Relaxed structures: P63/mmc Zr(0001) on P63/mmc Li3As(0001)

7 cells of Zr(0001) on 4 of Li3As(0001), with [41-50] along [11-20]; the film is strained by +1.5% and +1.5% in the plane and −0.9% along its normal. The learned potential PET-MAD placed the film on the substrate, for up to three pairs of terminations. DFT then relaxed up to 6 Å on each side of the interface, with the rest of the substrate held and the rest of the film rigid, and the same atoms of each slab alone.

The interface (As24Li72Zr35), relaxed in r2SCAN+rVV10:
131
Lattice="8.6899 0 0 -4.345 7.5257 0 0 0 48" pbc="T T F"
Li 2.174 1.254 7.162
Li 6.519 1.254 7.162
Li 0.002 5.017 7.162
Li 4.346 5.017 7.162
As 0 2.508 8.308
As 4.345 2.508 8.308
As -2.172 6.271 8.308
As 2.173 6.271 8.308
Li 2.172 3.762 8.425
Li 6.517 3.762 8.425
Li -0.001 7.524 8.425
Li 4.344 7.524 8.425
Li 2.169 1.252 9.652
Li 6.514 1.252 9.652
Li -0.003 5.015 9.652
Li 4.342 5.015 9.652
Li -0.004 2.509 10.914
Li 4.341 2.509 10.914
Li -2.176 6.272 10.914
Li 2.169 6.272 10.914
Li 0 0 12.193
Li 4.345 0 12.193
As 2.173 1.254 12.193
As 6.517 1.254 12.193
Li -2.173 3.763 12.193
Li 2.173 3.763 12.193
As 0 5.017 12.193
As 4.345 5.017 12.193
Li 0 2.509 13.477
Li 4.345 2.509 13.477
Li -2.172 6.271 13.477
Li 2.172 6.271 13.477
Li 2.173 1.254 14.783
Li 6.517 1.254 14.783
Li 0 5.017 14.783
Li 4.345 5.017 14.783
Li 0 0 16.067
Li 4.345 0 16.067
As 0 2.509 16.067
As 4.345 2.509 16.067
Li -2.173 3.763 16.067
Li 2.173 3.763 16.067
As -2.172 6.271 16.067
As 2.172 6.271 16.067
Li 2.173 1.254 17.351
Li 6.517 1.254 17.351
Li 0 5.017 17.351
Li 4.345 5.017 17.351
Li 0 2.509 18.657
Li 4.345 2.509 18.657
Li -2.172 6.271 18.657
Li 2.172 6.271 18.657
Li 0 0 19.941
Li 4.345 0 19.941
As 2.173 1.254 19.941
As 6.517 1.254 19.941
Li -2.173 3.763 19.941
Li 2.173 3.763 19.941
As 0 5.017 19.941
As 4.345 5.017 19.941
Li 0 2.509 21.225
Li 4.345 2.509 21.225
Li -2.172 6.271 21.225
Li 2.172 6.271 21.225
Li 2.173 1.254 22.531
Li 6.517 1.254 22.531
Li 0 5.017 22.531
Li 4.345 5.017 22.531
Li 0 0 23.815
Li 4.345 0 23.815
As 0 2.509 23.815
As 4.345 2.509 23.815
Li -2.173 3.763 23.815
Li 2.173 3.763 23.815
As -2.172 6.271 23.815
As 2.172 6.271 23.815
Li -0.066 5.039 25.03
Li 2.157 1.23 25.06
Li 4.454 5.079 25.087
Li 6.506 1.19 25.337
Li 2.174 5.783 26.214
Li 0.271 2.67 26.338
Li 4.032 2.685 26.386
Li -2.075 6.38 26.353
Li -2.175 3.789 27.374
As 0.026 5.104 27.569
As 4.325 5.066 27.686
Li -0.001 0.06 27.949
Li 4.281 0.042 28.211
Li 2.181 3.898 28.201
As 2.109 1.335 28.275
As 6.551 1.477 28.325
Li 2.134 6.465 28.534
Li -0.046 2.886 28.705
Li -2.25 5.973 28.722
Li 4.365 2.607 28.86
Zr 0.454 5.071 30.617
Zr 3.798 5.45 30.634
Zr 6.304 3.564 30.796
Zr -0.073 1.158 30.856
Zr 5.701 0.339 30.967
Zr 2.522 2.722 30.994
Zr -1.733 7.216 31.027
Zr 4.866 2.282 33.202
Zr -0.574 3.268 33.19
Zr -3.106 5.424 33.237
Zr 2.385 4.524 33.339
Zr 7.486 0.038 33.369
Zr -0.041 6.521 33.428
Zr 1.757 1.183 33.471
Zr 5.514 0.428 35.879
Zr -0.073 1.503 35.879
Zr 3.031 2.578 35.879
Zr 6.135 3.653 35.879
Zr 0.548 4.729 35.879
Zr 3.652 5.804 35.879
Zr -1.935 6.879 35.879
Zr 7.375 0.07 38.472
Zr 1.788 1.145 38.472
Zr 4.892 2.22 38.472
Zr -0.694 3.296 38.472
Zr 2.409 4.371 38.472
Zr 5.513 5.446 38.472
Zr -0.074 6.521 38.472
Zr 5.513 0.422 40.88
Zr -0.074 1.497 40.88
Zr 3.03 2.572 40.88
Zr 6.133 3.647 40.88
Zr 0.547 4.722 40.88
Zr 3.651 5.797 40.88
Zr -1.936 6.872 40.88

The strained slab of P63/mmc Zr(0001) alone (Zr35), relaxed in r2SCAN+rVV10:
35
Lattice="8.6899 0 0 -4.345 7.5257 0 0 0 23.04" pbc="T T F"
Zr 5.612 0.485 6.529
Zr 0.026 1.559 6.527
Zr 3.128 2.634 6.528
Zr 6.233 3.709 6.528
Zr 0.647 4.785 6.529
Zr 3.751 5.858 6.53
Zr -1.835 6.934 6.527
Zr 7.425 0.106 8.92
Zr 1.839 1.181 8.919
Zr 4.941 2.258 8.919
Zr -0.644 3.33 8.919
Zr 2.46 4.406 8.921
Zr -3.125 5.482 8.92
Zr -0.023 6.557 8.92
Zr 5.569 0.482 11.518
Zr -0.017 1.557 11.518
Zr 3.087 2.632 11.518
Zr 6.19 3.708 11.518
Zr 0.604 4.783 11.518
Zr 3.707 5.858 11.518
Zr -1.879 6.933 11.518
Zr 7.43 0.124 14.111
Zr 1.844 1.199 14.111
Zr 4.947 2.275 14.111
Zr -0.639 3.35 14.111
Zr 2.465 4.425 14.111
Zr -3.122 5.5 14.111
Zr -0.018 6.575 14.111
Zr 5.568 0.476 16.518
Zr -0.018 1.551 16.518
Zr 3.085 2.626 16.518
Zr 6.189 3.701 16.518
Zr 0.603 4.776 16.518
Zr 3.706 5.851 16.518
Zr -1.88 6.927 16.518
